Relaxed structures: amorphous Ga41Sn38Zn21 oxide

A learned potential made each cell by melting and quenching, and DFT then relaxed it at 0 K.

A cell of the glass, with its volume free (Ga16O62Sn15Zn8), relaxed in r2SCAN+rVV10:
101
Lattice="10.6094 0 0 0 10.6094 0 0 0 10.6094" pbc="T T T"
O 0.246 0.287 0.295
O 3.693 0.767 0.253
Ga 8.794 0.529 0.803
Sn 0.592 6.002 0.797
Sn 3.317 7.52 0.771
Sn 8.721 8.112 0.806
Zn 0.159 2.693 0.979
O 6.735 7.766 1.001
O 6.919 1.152 1.098
O 6.675 4.164 1.196
Sn 1.936 0.06 1.309
O 4.503 9.001 1.378
Sn 4.672 4.17 1.572
Sn 5.186 0.319 1.787
O 4.595 6.245 1.79
O 0.348 4.388 1.908
O 9.252 1.976 2.089
O 9.696 6.936 2.106
O 8.873 9.734 2.178
O 4.872 2.281 2.328
O 1.818 6.932 2.284
O 1.361 1.759 2.447
Sn 7.431 2.767 2.459
Ga 5.615 7.948 2.613
O 3.152 4.34 2.847
O 3.417 0.223 2.882
O 1.241 9.508 2.865
O 6.232 9.715 3.064
Zn 3.085 2.361 3.282
O 8.458 4.373 3.409
Ga 3.129 6.11 3.485
Ga 10.269 4.563 3.6
Sn 0.175 7.921 3.559
O 3.899 7.834 3.733
O 6.009 3.994 3.811
O 6.626 7.066 3.934
Ga 0.425 1.468 4.041
O 7.048 1.451 3.974
Ga 2.843 9.435 4.027
Sn 7.982 10.14 4.066
Ga 7.206 5.359 4.321
O 0.039 6.132 4.443
O 0.053 3.173 4.769
O 9.497 8.89 4.752
O 9.479 0.846 4.98
O 3.577 2.559 5.164
O 1.537 8.351 5.211
O 1.571 0.591 5.254
Sn 5.879 2.555 5.27
O 2.727 5.68 5.27
O 6.883 9.368 5.637
O 3.782 9.799 5.623
Ga 6.417 7.589 5.818
Ga 9.364 2.497 6.049
Zn 0.153 9.982 6.003
Ga 3.418 4.209 6.12
O 7.364 5.961 6.113
O 7.645 3.126 6.193
Zn 0.911 6.15 6.155
Ga 3.256 0.911 6.255
O 5.298 1.079 6.408
O 5.219 4.096 6.464
Sn 3.132 8.085 6.558
O 4.848 7.209 6.671
O 10.372 5.002 7.145
Ga 6.255 10.291 7.214
Ga 6.748 4.636 7.353
O 8.007 0.289 7.533
O 10.46 2.252 7.527
O 1.835 6.992 7.705
O 2.664 4.368 7.799
O 2.939 1.659 7.912
O 9.755 7.751 7.916
O 6.898 8.489 8.037
O 2.542 9.444 7.958
O 10.552 10.125 8.104
Ga 8.671 9.293 8.302
Sn 0.825 3.844 8.394
O 8.183 4.464 8.496
Ga 9.327 5.964 8.503
Zn 7.614 1.72 8.731
O 5.346 0.106 8.859
O 6.118 2.819 8.859
O 5.752 5.528 8.917
Sn 0.961 8.453 8.853
Ga 0.012 1.134 9.143
Zn 3.764 5.317 9.132
Sn 4.358 1.949 9.246
Zn 3.861 9.652 9.397
Sn 6.317 7.349 9.595
O 4.364 7.698 9.613
O 10.515 5.089 9.753
O 1.117 2.536 9.874
O 8.219 6.711 9.914
O 9.034 1.763 9.956
Zn 7.041 4.249 9.989
O 8.459 9.637 10.146
O 3.997 3.668 10.359
O 2.397 6.016 10.45
O 0.046 7.776 10.533
O 2.241 9.077 10.581

A cell of the glass, with its volume free (Ga16O62Sn15Zn8), relaxed in r2SCAN+rVV10:
101
Lattice="10.8445 0 0 0 10.8445 0 0 0 10.8445" pbc="T T T"
O 4.969 5.522 0.105
Sn 3.58 10.152 0.058
Sn 7.079 10.595 0.269
O 7.951 1.551 0.387
O 7.884 7.072 0.837
Ga 0.249 9.26 0.853
Sn 5.754 7.231 1.027
Ga 9.788 1.091 1.095
O 8.461 4.022 1.147
O 8.9 10.105 1.08
O 0.545 0.175 1.261
O 5.751 3.061 1.32
Ga 0.489 5.023 1.312
O 2.069 6.049 1.328
O 2.146 8.937 1.253
O 1.372 3.423 1.592
O 3.479 0.347 1.807
O 6.503 9.106 1.828
Sn 7.45 2.518 2.186
Ga 8.499 8.724 2.258
Sn 8.205 5.545 2.389
Ga 2.491 7.511 2.415
O 10.393 8.402 2.353
O 6.221 5.94 2.545
O 4.3 7.541 2.582
O 10.257 5.533 2.732
Zn 1.848 10.578 2.723
O 6.406 0.836 2.764
O 9.191 1.665 2.804
Ga 4.59 1.137 3.026
Ga 1.996 2.983 3.199
O 8.372 7.237 3.445
O 3.863 2.765 3.452
Ga 6.157 9.841 3.601
O 7.713 4.001 3.717
Ga 10.67 7.113 3.657
O 1.327 1.405 3.768
Ga 5.254 6.691 3.968
O 1.651 7.079 3.995
O 8.056 9.764 3.992
O 4.626 10.575 4.306
Zn 8.924 0.67 4.431
O 1.717 9.69 4.505
O 2.061 4.165 4.623
O 6.036 8.218 4.699
Sn 4.097 3.714 5.244
O 4.77 5.517 5.207
O 10.016 7.632 5.311
Sn 7.975 8.073 5.267
Sn 1.197 0.474 5.493
Ga 8.263 3.901 5.504
O 9.979 4.699 5.688
Zn 1.891 8.126 5.739
O 8.385 2.023 5.815
O 5.231 2.21 5.797
O 10.126 0.015 5.861
O 7.828 6.237 6.111
Zn 4.231 10.122 6.178
Sn 1.013 4.027 6.333
O 0.546 2.152 6.485
O 3.586 8.285 6.682
O 2.603 0.266 6.878
O 2.98 3.578 6.95
O 7.046 3.93 6.941
Sn 10.057 6.409 6.946
O 8.269 9.127 6.927
O 5.721 10.753 7.316
Sn 6.374 1.936 7.395
O 0.984 5.624 7.399
O 0.512 8.098 7.373
Zn 10.097 9.519 7.398
Sn 9.644 1.58 7.46
Sn 6.896 5.738 7.895
O 6.125 7.753 8.049
Ga 6.876 9.535 8.073
O 9.752 3.449 8.18
O 4.855 5.557 8.162
O 7.91 1.066 8.347
O 10.839 0.18 8.431
Ga 3.865 3.963 8.49
O 8.807 6.461 8.511
Sn 4.154 7.599 8.477
Ga 1.862 0.027 8.555
O 5.303 2.859 8.956
Zn 1.192 7.723 9.174
O 2.709 9.29 9.192
O 2.679 6.589 9.346
O 7.35 4.609 9.653
O 7.641 9.294 9.712
O 2.512 0.884 10.03
O 2.812 3.856 9.999
Sn 9.274 3.889 10.059
Zn 8.84 7.684 10.05
O 10.614 8.408 10.19
O 5.315 0.148 10.426
O 4.671 8.262 10.534
Ga 5.897 3.828 10.55
O 10.535 5.328 10.566
O 10.438 2.339 10.68
Zn 1.584 2.381 10.756
Ga 3.109 5.5 10.761

A cell of the glass, with its volume free (Ga16O62Sn15Zn8), relaxed in r2SCAN+rVV10:
101
Lattice="10.6795 0 0 0 10.6795 0 0 0 10.6795" pbc="T T T"
Sn 4.439 5.096 0.23
O 0.547 2.252 0.346
O 1.132 10.086 0.338
Zn 9.961 3.763 0.702
O 5.643 8.62 0.677
Zn 5.265 10.471 0.652
O 7.025 0.809 0.943
O 2.894 3.487 0.865
O 8.246 3.127 1.009
Sn 7.124 7.292 0.966
O 8.373 8.822 0.997
Ga 4.151 2.195 1.142
Ga 0.967 6.384 1.123
Zn 10.316 9.049 1.141
O 5.517 3.489 1.163
O 2.789 6.053 1.268
O 9.64 0.339 1.436
O 5.652 6.019 1.642
O 8.365 5.968 1.793
O 3.988 0.565 1.906
Zn 0.813 0.929 1.946
O 0.214 4.9 2.299
Ga 1.973 4.099 2.386
Zn 7.055 4.333 2.352
Sn 8.343 1.329 2.541
O 0.175 7.648 2.463
Zn 4.036 6.561 2.883
O 1.656 2.407 3.066
Ga 3.29 10.115 3.14
O 3.131 8.24 3.202
O 1.466 10.281 3.345
O 7.137 2.606 3.354
Sn 9.548 6.133 3.434
O 3.069 4.876 3.584
O 9.907 1.65 3.96
O 8.052 10.562 4.008
Sn 1.24 8.345 4.101
O 8.001 5.026 4.28
O 5.237 5.843 4.391
O 8.486 7.562 4.54
O 0.494 6.434 4.623
O 4.325 10.519 4.624
Sn 0.883 2.422 4.901
Zn 7.382 3.153 5.136
O 5.85 8.407 5.1
O 5.347 3.007 5.171
Sn 6.839 6.532 5.237
Ga 6.905 9.9 5.246
Ga 9.54 0.264 5.303
Sn 3.988 4.499 5.304
O 10.511 9.196 5.342
O 2.765 2.768 5.657
O 10.498 3.901 5.841
O 2.373 8.685 5.779
Sn 4.408 1.418 5.908
Ga 4.216 9.03 5.98
O 0.596 0.862 6.079
Ga 0.814 5.517 6.226
O 2.684 5.848 6.152
Ga 9.233 8.062 6.265
O 6.131 0.366 6.482
O 8.593 1.641 6.451
O 8.349 9.712 6.565
Ga 1.559 10.095 6.711
O 7.447 4.124 6.903
O 7.608 6.913 7.014
O 4.975 5.028 7.078
O 10.402 6.9 7.112
O 3.418 10.672 7.061
O 4.599 7.944 7.467
Sn 9.186 3.261 7.565
O 4.642 2.217 7.747
Ga 7.641 0.476 7.823
Ga 5.9 3.527 7.933
O 1.164 4.809 7.976
Sn 3.49 6.165 8.01
O 0.9 9.846 8.365
O 0 2.47 8.547
Ga 7.465 5.746 8.51
Ga 3.932 0.828 8.834
O 7.384 2.232 8.751
O 9.148 4.988 8.796
O 1.997 7.209 8.859
Sn 0.15 6.283 8.976
O 6.737 10.028 9.141
O 9.118 0.195 9.233
O 2.282 1.542 9.223
O 3.415 4.448 9.253
Sn 5.473 8.441 9.257
Sn 1.669 3.431 9.519
O 6.295 4.505 9.51
Sn 0.356 0.698 9.601
O 7.196 7.207 9.631
O 3.945 9.782 9.645
O 4.536 6.703 9.689
Zn 2.12 8.948 9.692
O 4.981 1.574 10.26
O 0.628 4.908 10.49
Ga 6.8 2.554 10.56
O 10.631 7.409 10.597
Ga 8.053 10.28 10.603

A cell of the glass, with its volume free (Ga16O63Sn15Zn9), relaxed in r2SCAN+rVV10:
103
Lattice="10.8073 0 0 0 10.8073 0 0 0 10.8073" pbc="T T T"
Ga 5.668 8.307 0.072
O 2.469 9.292 0.144
Zn 7.39 10.702 0.128
O 2.759 1.881 0.3
Ga 6.96 3.214 0.251
O 4.655 6.729 0.348
O 5.327 10.351 0.375
O 8.033 1.718 0.471
Ga 9.293 8.493 0.598
O 5.462 2.283 0.816
Sn 1.913 0.225 0.957
Ga 1.807 7.808 1.045
O 9.126 10.312 1.186
O 3.573 4.624 1.294
Ga 3.858 2.828 1.504
O 0.05 7.838 1.53
O 7.473 4.254 1.647
O 10.687 2.017 1.721
O 10.752 5.061 1.683
O 5.722 8.552 1.995
O 8.488 7.421 2.124
Ga 4.245 6.162 2.208
Ga 4.977 10.218 2.223
O 0.866 10.193 2.416
O 3.269 0.002 2.478
O 2.753 7.234 2.474
Ga 10.04 6.526 2.617
Ga 0.121 3.575 2.785
Sn 9.953 0.402 2.856
Ga 6.964 7.668 3.029
O 5.865 6.208 3.135
O 3.398 2.539 3.19
Sn 7.583 3.481 3.435
O 8.233 1.459 3.523
O 5.723 0.292 3.695
O 9.465 3.782 3.956
O 9.076 9.768 3.959
O 3.772 5.525 4.211
Sn 2.099 10.41 4.215
Zn 4.677 1.78 4.35
O 1.102 3.519 4.268
O 5.838 3.375 4.383
Zn 2.572 7.252 4.396
O 3.627 8.989 4.38
O 0.414 0.788 4.49
Zn 2.881 3.896 4.456
O 10.112 6.567 4.499
O 6.766 8.74 4.567
Sn 7.45 10.7 4.614
O 7.623 5.304 4.722
Sn 5.624 5.395 5.028
Zn 9.964 8.488 4.997
O 1.153 8.778 5.048
O 3.15 0.916 5.411
Ga 5.095 8.773 5.382
Sn 9.406 4.942 5.698
Zn 0.7 2.24 5.808
O 1.963 6.477 6.075
O 5.119 7.111 6.136
O 7.726 0.346 6.472
O 3.065 3.657 6.6
O 0.144 4.05 6.635
O 5.061 10.022 6.728
O 8.183 3.463 6.781
Ga 4.026 0.727 6.994
O 5.417 2.019 7.033
O 5.78 4.87 7.017
Sn 1.023 7.917 7.031
O 10.072 8.891 6.973
Sn 1.762 4.967 7.414
O 8.81 6.002 7.367
O 7.365 8.496 7.432
O 0.927 1.278 7.533
Ga 4.62 3.579 7.642
Sn 7.522 1.833 7.778
Ga 7.472 4.81 8.025
Ga 5.275 6.83 7.982
O 1.727 9.401 8.081
Ga 6.302 9.751 8.098
O 0.576 6.378 8.324
Sn 10.709 10.506 8.331
O 3.577 6.072 8.35
Sn 8.534 7.604 8.722
O 3.5 0.68 8.762
O 9.212 1.087 8.76
O 6.543 0.497 9.045
O 6.765 6.304 8.989
O 5.007 8.552 9.014
Zn 1.972 2.073 9.097
O 7.133 3.356 9.189
Zn 3.285 9.476 9.188
O 1.741 4.113 9.319
O 4.383 3.583 9.446
O 9.878 9.054 9.529
O 9.876 3.765 9.994
Zn 4.861 1.232 10.082
O 0.608 0.664 10.184
Sn 3.488 5.258 10.183
Sn 0.105 5.411 10.257
O 9.348 6.656 10.332
O 7.478 8.66 10.442
Sn 9.838 1.906 10.568
O 1.827 6.357 10.705

A cell of the glass, with its volume free (Ga16O62Sn15Zn8), relaxed in r2SCAN+rVV10:
101
Lattice="10.828 0 0 0 10.828 0 0 0 10.828" pbc="T T T"
O 6.542 1.271 0.102
O 5.701 5.982 0.209
Ga 4.96 2.41 0.297
O 8.203 4.286 0.433
O 10.395 5.64 0.449
O 9.45 1.002 0.634
O 10.753 8.927 0.769
Ga 2.584 0.768 0.915
O 2.305 4.778 0.933
Ga 1.22 6.338 0.926
Ga 9.232 10.006 0.907
Sn 6.127 10.32 0.956
O 4.433 0.805 1.443
Ga 10.691 1.945 1.719
O 3.832 6.856 1.704
O 2.569 9.819 1.681
Ga 9.354 4.79 1.831
O 1.768 2.18 1.936
O 4.736 3.397 1.914
Zn 5.225 5.486 2.095
Zn 3.866 8.598 2.447
O 5.769 8.924 2.45
O 8.676 9.214 2.497
O 0.888 7.18 2.568
Sn 0.921 9.25 2.564
O 9.78 3.217 2.705
O 0.084 0.376 2.836
O 6.695 0.498 2.756
Sn 2.639 3.846 2.764
O 8.789 6.033 2.999
Sn 5.034 1.571 3.341
O 0.962 4.679 3.558
O 6.058 5.25 3.785
Zn 9.55 7.662 3.766
Sn 7.193 9.564 3.804
O 3.389 5.476 3.892
O 3.493 2.656 4.121
O 2.618 8.337 4.087
O 3.811 0.095 4.164
O 10.812 9.085 4.321
Sn 1.643 6.435 4.387
Ga 7.685 5.77 4.478
Sn 10.278 0.168 4.713
Zn 10.325 3.828 4.653
O 7.693 7.723 4.751
O 6.008 1.992 5.049
O 8.401 10.583 5.058
Ga 4.834 5.61 5.159
O 10.608 6.653 5.236
Sn 4.063 9.246 5.185
Zn 2.665 1.325 5.267
O 6.01 9.615 5.437
O 8.711 4.58 5.532
O 9.684 1.976 5.634
O 4.737 7.391 5.691
O 1.046 0.523 5.84
Zn 7.705 1.372 5.959
O 1.143 3.517 6.055
O 6.622 5.893 6.302
Ga 6.559 7.821 6.329
O 4.256 4.408 6.433
O 2.008 6.192 6.447
Ga 5.023 2.712 6.471
Ga 0.358 2.043 6.794
O 3.431 1.961 6.962
O 3.448 9.472 7.007
Ga 2.446 4.373 7.067
Ga 7.672 4.574 7.064
Sn 10.647 6.844 7.22
O 6.786 2.899 7.259
Zn 2.772 7.601 7.518
O 8.955 7.879 7.5
O 7.927 0.401 7.797
O 6.518 8.716 7.99
O 10.562 5.114 8.154
O 0.991 8.139 8.185
O 0.884 1.704 8.468
O 5.259 0.673 8.608
Zn 2.877 1.152 8.605
Sn 8.351 9.441 8.572
Sn 4.726 9.579 8.614
O 4.248 7.487 8.697
O 7.941 5.155 8.793
O 2.521 4.57 8.865
Sn 7.003 1.744 9
O 8.974 2.49 9.092
O 10.135 10.188 9.197
O 2.889 10.169 9.402
O 5.798 3.347 9.72
Sn 9.658 4.35 9.749
Ga 10.417 1.273 9.78
Sn 1.106 9.32 9.885
Ga 6.77 4.832 10.193
Ga 1.996 3.602 10.281
O 3.202 2.148 10.401
Sn 4.135 7.21 10.625
O 2.058 7.553 10.616
O 5.026 9.097 10.624
O 7.779 9.608 10.595
O 0.211 3.072 10.657
O 1.044 0.378 10.804
